Relaxed structures from a DFT study of CH2OH adsorbed on Sc/Si-terminated ScSi(010) (axes c < a < b)

They can include metastable forms and reference structures, such as a clean host or a free molecule. Learned potentials proposed many of the starting structures, and made any amorphous part.

A slab (CH3OSc32Si32), relaxed in rev-vdW-DF2 with the first 32 atoms held:
69
Lattice="10.8048 0 0 -0.896 10.7675 0 0 0 25" pbc="T T F"
Sc 0.619 0.673 6
Sc 6.022 0.673 6
Sc 3.096 3.365 6
Sc 8.499 3.365 6
Sc 0.171 6.057 6
Sc 5.574 6.057 6
Sc 2.648 8.749 6
Sc 8.051 8.749 6
Si 3.321 0.673 6.562
Si 8.723 0.673 6.562
Si 0.395 3.365 6.562
Si 5.798 3.365 6.562
Si 2.873 6.057 6.562
Si 8.275 6.057 6.562
Si -0.053 8.749 6.562
Si 5.35 8.749 6.562
Si 4.559 2.019 8.182
Si 9.961 2.019 8.182
Si 1.634 4.711 8.182
Si 7.036 4.711 8.182
Si 4.111 7.403 8.182
Si 9.514 7.403 8.182
Si 1.186 10.095 8.182
Si 6.588 10.095 8.182
Sc 1.858 2.019 8.744
Sc 7.26 2.019 8.744
Sc 4.335 4.711 8.744
Sc 9.738 4.711 8.744
Sc 1.41 7.403 8.744
Sc 6.812 7.403 8.744
Sc 3.887 10.095 8.744
Sc 9.289 10.095 8.744
Sc 4.551 2.028 10.928
Sc 9.956 2.013 10.949
Sc 1.634 4.711 10.938
Sc 7.036 4.711 10.937
Sc 4.118 7.41 10.947
Sc 9.523 7.395 10.928
Sc 1.187 10.094 10.937
Sc 6.588 10.094 10.947
Si 1.848 2.017 11.498
Si 7.257 2.018 11.502
Si 4.337 4.724 11.498
Si 9.736 4.7 11.498
Si 1.423 7.405 11.498
Si 6.816 7.402 11.496
Si 3.887 10.098 11.497
Si 9.29 10.091 11.501
Si 5.986 0.706 13.095
Si 8.087 8.715 13.094
Si 0.605 0.667 13.165
Si 8.494 3.349 13.165
Si 3.089 3.373 13.158
Si 0.18 6.049 13.158
Si 5.579 6.082 13.167
Si 2.674 8.756 13.167
Sc 3.311 0.684 13.568
Sc 0.39 3.358 13.583
Sc 5.784 3.379 13.57
Sc 8.287 6.047 13.568
Sc 2.879 6.064 13.581
Sc -0.037 8.736 13.569
Sc 8.661 0.605 13.732
Sc 5.416 8.82 13.72
O 5.974 9.423 15.715
C 6.998 10.52 15.778
H 7.435 0.559 16.382
H 7.85 10.105 16.351
H 5.726 9.113 16.601

A slab (CH3OSc32Si32), relaxed in rev-vdW-DF2 with the first 32 atoms held:
69
Lattice="10.8048 0 0 -0.896 10.7675 0 0 0 25" pbc="T T F"
Sc 0.619 0.673 6
Sc 6.022 0.673 6
Sc 3.096 3.365 6
Sc 8.499 3.365 6
Sc 0.171 6.057 6
Sc 5.574 6.057 6
Sc 2.648 8.749 6
Sc 8.051 8.749 6
Si 3.321 0.673 6.562
Si 8.723 0.673 6.562
Si 0.395 3.365 6.562
Si 5.798 3.365 6.562
Si 2.873 6.057 6.562
Si 8.275 6.057 6.562
Si -0.053 8.749 6.562
Si 5.35 8.749 6.562
Si 4.559 2.019 8.182
Si 9.961 2.019 8.182
Si 1.634 4.711 8.182
Si 7.036 4.711 8.182
Si 4.111 7.403 8.182
Si 9.514 7.403 8.182
Si 1.186 10.095 8.182
Si 6.588 10.095 8.182
Sc 1.858 2.019 8.744
Sc 7.26 2.019 8.744
Sc 4.335 4.711 8.744
Sc 9.738 4.711 8.744
Sc 1.41 7.403 8.744
Sc 6.812 7.403 8.744
Sc 3.887 10.095 8.744
Sc 9.289 10.095 8.744
Sc 4.568 2.012 10.928
Sc 9.968 2.026 10.947
Sc 1.633 4.71 10.947
Sc 7.036 4.711 10.937
Sc 4.105 7.396 10.95
Sc 9.505 7.412 10.928
Sc 1.186 10.095 10.937
Sc 6.588 10.095 10.938
Si 1.861 2.019 11.497
Si 7.273 2.022 11.498
Si 4.335 4.708 11.502
Si 9.736 4.715 11.496
Si 1.407 7.403 11.502
Si 6.802 7.401 11.498
Si 3.886 10.084 11.498
Si 9.291 10.108 11.498
Si 3.132 3.332 13.095
Si 0.134 6.09 13.094
Si 0.624 0.699 13.167
Si 6.03 0.666 13.158
Si 8.523 3.372 13.167
Si 5.558 6.051 13.165
Si 2.643 8.733 13.165
Si 8.042 8.757 13.158
Sc 3.332 0.664 13.568
Sc 8.729 0.68 13.581
Sc 5.813 3.353 13.57
Sc 8.264 6.068 13.568
Sc 5.343 8.742 13.583
Sc -0.067 8.764 13.569
Sc 0.461 3.437 13.72
Sc 2.809 5.989 13.732
O 1.015 4.042 15.716
C 2.027 5.149 15.779
H 2.872 4.752 16.375
H 1.55 5.962 16.362
H 0.74 3.755 16.602

A slab (CH3OSc32Si32), relaxed in rev-vdW-DF2 with the first 32 atoms held:
69
Lattice="10.8048 0 0 -0.896 10.7675 0 0 0 25" pbc="T T F"
Sc 0.619 0.673 6
Sc 6.022 0.673 6
Sc 3.096 3.365 6
Sc 8.499 3.365 6
Sc 0.171 6.057 6
Sc 5.574 6.057 6
Sc 2.648 8.749 6
Sc 8.051 8.749 6
Si 3.321 0.673 6.562
Si 8.723 0.673 6.562
Si 0.395 3.365 6.562
Si 5.798 3.365 6.562
Si 2.873 6.057 6.562
Si 8.275 6.057 6.562
Si -0.053 8.749 6.562
Si 5.35 8.749 6.562
Si 4.559 2.019 8.182
Si 9.961 2.019 8.182
Si 1.634 4.711 8.182
Si 7.036 4.711 8.182
Si 4.111 7.403 8.182
Si 9.514 7.403 8.182
Si 1.186 10.095 8.182
Si 6.588 10.095 8.182
Sc 1.858 2.019 8.744
Sc 7.26 2.019 8.744
Sc 4.335 4.711 8.744
Sc 9.738 4.711 8.744
Sc 1.41 7.403 8.744
Sc 6.812 7.403 8.744
Sc 3.887 10.095 8.744
Sc 9.289 10.095 8.744
Sc 4.556 2.044 10.941
Sc 9.963 1.993 10.939
Sc 1.626 4.703 10.932
Sc 7.011 4.712 10.941
Sc 4.118 7.411 10.932
Sc 9.507 7.394 10.934
Sc 1.194 10.102 10.934
Sc 6.615 10.095 10.939
Si 1.857 2.019 11.508
Si 7.259 2.02 11.49
Si 4.312 4.732 11.526
Si 9.724 4.696 11.462
Si 1.41 7.403 11.525
Si 6.813 7.404 11.508
Si 3.901 10.109 11.461
Si 9.312 10.074 11.528
Si 6.026 0.678 13.148
Si 8.495 3.36 13.148
Si 0.129 6.008 13.08
Si 2.694 8.796 13.08
Si 0.632 0.647 13.178
Si 3.084 3.391 13.182
Si 5.546 6.068 13.182
Si 8.078 8.738 13.178
Sc 3.334 0.685 13.569
Sc 8.722 0.673 13.575
Sc 0.382 3.352 13.566
Sc 5.798 3.365 13.576
Sc 8.264 6.042 13.569
Sc 5.362 8.764 13.566
Sc 2.798 6.125 13.712
Sc 0.036 8.666 13.756
O 2.047 6.818 15.652
C 0.938 7.836 15.775
H 0.159 7.341 16.389
H 1.365 8.655 16.389
H 2.346 6.54 16.535
